Relaxed crystal structures

Cu2InGaTe4 (I-42m), relaxed in r2SCAN:
{"group": "I-42m", "cell": {"a": 6.14, "c": 12.215}, "sites": [["In", "2a", 0, 0, 0], ["Ga", "2b", 0, 0, 0.5], ["Cu", "4d", 0, 0.5, 0.25], ["Te", "8i", 0.2622, 0.2622, 0.1366]]}

MgInGaTe4 (I-4), relaxed in r2SCAN:
{"group": "I-4", "cell": {"a": 6.362, "c": 12.04}, "sites": [["Mg", "2a", 0, 0, 0], ["In", "2b", 0, 0, 0.5], ["Ga", "2c", 0, 0.5, 0.25], ["Te", "8g", 0.2463, 0.2539, 0.6399]]}
